Relaxed surfaces of VWFe6 (P-6m2)

Miller indices refer to the conventional cell with roughly a = 5.1 Å, c = 4.3 Å. A slab's termination, or an adsorbate's site, needn't be the most stable one. Unless it was free, the lattice is the bulk crystal's, which may come from another functional.

A (0001) slab (18 Fe, 3 V and 3 W atoms, net moment 32.6 μB), relaxed in r2SCAN with the first 8 atoms held:
24
Lattice="5.0579 0 0 -2.529 4.3803 0 0 0 25.9564" pbc="T T F"
Fe 1.256 0.725 11.857
Fe 3.802 0.725 11.857
V 0 2.92 11.857
Fe 2.529 2.93 11.857
Fe 0 1.448 14.1
W 2.529 1.46 14.1
Fe -1.275 3.656 14.1
Fe 1.275 3.656 14.1
Fe 1.252 0.723 7.395
Fe 3.806 0.723 7.395
Fe 2.529 2.935 7.395
V 0 2.92 7.468
Fe 0 1.448 9.64
W 2.529 1.46 9.583
Fe -1.275 3.656 9.64
Fe 1.275 3.656 9.64
Fe 1.257 0.726 16.333
Fe 3.801 0.726 16.333
V 0 2.92 16.349
Fe 2.529 2.929 16.333
W 2.529 1.46 18.533
Fe 0 1.447 18.56
Fe -1.276 3.657 18.56
Fe 1.276 3.657 18.56

A (10-10) slab (18 Fe, 3 V and 3 W atoms, net moment 34.2 μB), relaxed in r2SCAN with the first 8 atoms held:
24
Lattice="4.4866 0 0 0 5.0579 0 0 0 26.4318" pbc="T T F"
Fe 2.243 1.254 11.75
Fe 2.243 3.804 11.75
Fe 0 0 12.476
V 0 2.529 12.486
W 2.243 0 13.946
Fe 2.243 2.529 13.958
Fe 0 1.273 14.681
Fe 0 3.785 14.681
Fe 2.243 1.278 7.323
Fe 2.243 3.78 7.323
V 0 0 7.945
Fe 0 2.529 8.007
W 2.243 2.529 9.474
Fe 2.243 0 9.606
Fe 0 1.233 10.255
Fe 0 3.825 10.255
Fe 2.243 1.286 16.189
Fe 2.243 3.772 16.189
Fe 0 2.529 16.744
V 0 0 16.876
Fe 2.243 0 18.422
W 2.243 2.529 18.408
Fe 0 1.253 18.947
Fe 0 3.805 18.947

A (11-20) slab (30 Fe, 5 V and 5 W atoms, net moment 58.9 μB), relaxed in r2SCAN with the first 16 atoms held:
40
Lattice="4.4866 0 0 0 8.7606 0 0 0 26.1306" pbc="T T F"
V 0 1.46 11.174
Fe 2.243 2.932 11.174
Fe 0 5.83 11.174
W 2.243 7.3 11.174
Fe 2.243 0.724 12.448
Fe 0 3.655 12.429
Fe 2.243 5.104 12.428
Fe 0 8.036 12.447
Fe 0 1.45 13.703
W 2.243 2.92 13.703
V 0 5.84 13.703
Fe 2.243 7.312 13.703
Fe 2.243 0.724 14.957
Fe 0 3.655 14.976
Fe 2.243 5.104 14.977
Fe 0 8.036 14.958
Fe 0 3.356 7.282
Fe 2.243 5.419 7.346
Fe 2.243 0.853 7.353
Fe 0 7.81 7.394
Fe 0 1.212 8.495
W 2.243 3.13 8.497
V 0 5.555 8.502
Fe 2.243 7.546 8.551
Fe 2.243 0.888 9.901
Fe 0 3.501 9.921
Fe 2.243 5.183 9.937
Fe 0 7.881 9.89
V 0 1.372 16.246
Fe 2.243 3.034 16.271
Fe 0 5.716 16.26
W 2.243 7.363 16.256
Fe 2.243 0.837 17.559
Fe 0 3.524 17.596
Fe 2.243 5.227 17.61
Fe 0 7.847 17.591
Fe 0 1.314 18.646
W 2.243 2.974 18.64
V 0 5.636 18.74
Fe 2.243 7.476 18.715

A (10-11) slab (24 Fe, 4 V and 4 W atoms, net moment 46 μB), relaxed in r2SCAN with the first 12 atoms held:
32
Lattice="5.0579 0 0 2.529 6.2703 0 0 0 26.2364" pbc="T T F"
Fe 1.256 0.506 11.034
Fe 3.802 0.506 11.034
W 2.529 2.625 12.076
Fe 5.058 2.617 12.084
Fe 2.529 5.257 12.591
V 5.058 5.25 12.598
Fe 1.254 1.099 13.638
Fe 3.804 1.099 13.638
Fe 3.802 3.717 14.169
Fe 6.314 3.717 14.169
W 2.529 5.835 15.21
Fe 5.058 5.827 15.218
Fe 1.2 1.139 7.479
Fe 3.858 1.139 7.479
Fe 3.758 3.654 7.858
Fe 6.358 3.654 7.858
Fe 2.529 5.675 8.894
W 5.058 5.699 8.881
Fe 2.529 2.112 9.457
V 5.058 2.131 9.502
Fe 3.784 4.195 10.52
Fe 6.331 4.195 10.52
V 2.529 2.129 15.742
Fe 5.058 2.165 15.751
Fe 3.809 4.294 16.74
Fe 6.307 4.294 16.74
Fe 1.247 0.586 17.397
Fe 3.811 0.586 17.397
Fe 2.529 2.636 18.232
W 5.058 2.83 18.286
V 2.529 4.978 18.849
Fe 5.058 5.333 18.836

A (20-21) slab (36 Fe, 6 V and 6 W atoms, net moment 70.1 μB), relaxed in r2SCAN with the first 16 atoms held:
48
Lattice="5.0579 0 0 2.529 9.9852 0 0 0 24.9286" pbc="T T F"
Fe 1.256 4.35 11.32
Fe 3.802 4.35 11.32
Fe 2.529 9.349 11.306
V 5.058 9.345 11.315
Fe 1.254 1.698 11.638
Fe 3.804 1.698 11.638
W 2.529 6.688 11.643
Fe 5.058 6.683 11.654
V 2.529 3.391 13.284
Fe 5.058 3.396 13.274
Fe 3.802 8.382 13.288
Fe 6.314 8.382 13.288
Fe 2.529 0.73 13.622
W 5.058 0.735 13.612
Fe 3.804 5.73 13.606
Fe 6.312 5.73 13.606
V 5.058 1.253 7.442
Fe 2.529 1.361 7.409
Fe 3.773 6.367 7.383
Fe 6.343 6.367 7.383
Fe 1.259 3.71 7.621
Fe 3.799 3.71 7.621
W 5.058 8.737 7.627
Fe 2.529 8.634 7.689
V 5.058 5.338 9.319
Fe 2.529 5.35 9.33
Fe 1.255 0.308 9.385
Fe 3.803 0.308 9.385
W 2.529 2.698 9.588
Fe 3.799 7.689 9.635
Fe 6.317 7.689 9.635
Fe 5.058 2.655 9.687
Fe 1.258 2.371 15.32
Fe 3.8 2.371 15.32
V 2.529 7.369 15.306
Fe 5.058 7.419 15.257
Fe 3.808 9.761 15.533
Fe 6.308 9.761 15.533
W 5.058 4.739 15.605
Fe 2.529 4.766 15.558
Fe 2.529 1.416 17.239
Fe 3.805 6.379 17.306
Fe 6.311 6.379 17.306
V 5.058 1.206 17.425
Fe 2.529 8.629 17.423
W 5.058 8.815 17.426
Fe 1.322 3.675 17.502
Fe 3.736 3.675 17.502

A (21-30) slab (42 Fe, 7 V and 7 W atoms, net moment 82.2 μB), relaxed in r2SCAN with the first 24 atoms held:
56
Lattice="4.4866 0 0 0 13.382 0 0 0 25.7815" pbc="T T F"
Fe 2.243 5.253 10.695
Fe 2.243 11.96 10.681
Fe 0 3.83 10.967
V 0 10.514 10.959
Fe 2.243 0.948 11.502
W 2.243 7.647 11.511
Fe 0 6.203 11.789
Fe 0 12.907 11.778
Fe 2.243 3.357 12.337
Fe 2.243 10.033 12.35
V 0 1.912 12.615
Fe 0 8.609 12.623
Fe 2.243 5.727 13.158
W 2.243 12.426 13.167
Fe 0 4.305 13.433
Fe 0 10.982 13.445
Fe 2.243 1.43 14.006
Fe 2.243 8.136 13.992
Fe 0 0.007 14.278
V 0 6.691 14.271
W 2.243 3.823 14.822
Fe 2.243 10.507 14.813
Fe 0 2.38 15.1
Fe 0 9.084 15.089
Fe 2.243 2.288 7.369
Fe 2.243 8.965 7.62
V 0 0.729 7.736
Fe 0 7.513 7.72
Fe 2.243 4.839 7.956
Fe 0 3.098 8.328
W 2.243 11.479 8.3
Fe 0 9.938 8.408
Fe 2.243 0.495 8.995
Fe 2.243 7.044 8.992
V 0 5.415 9.153
Fe 0 12.259 9.26
W 2.243 2.986 9.706
Fe 2.243 9.555 9.913
Fe 0 1.307 10.139
Fe 0 8.005 10.059
Fe 2.243 6.3 15.646
Fe 2.243 12.955 15.653
Fe 0 4.8 15.905
V 0 11.344 16.038
Fe 2.243 1.977 16.499
W 2.243 8.784 16.6
Fe 0 0.477 16.778
Fe 0 7.296 16.805
Fe 2.243 4.31 17.347
Fe 2.243 11.09 17.406
V 0 2.782 17.572
Fe 0 9.509 17.78
W 2.243 0.038 17.969
Fe 2.243 6.674 18.003
Fe 0 5.313 18.192
Fe 0 12.001 18.299
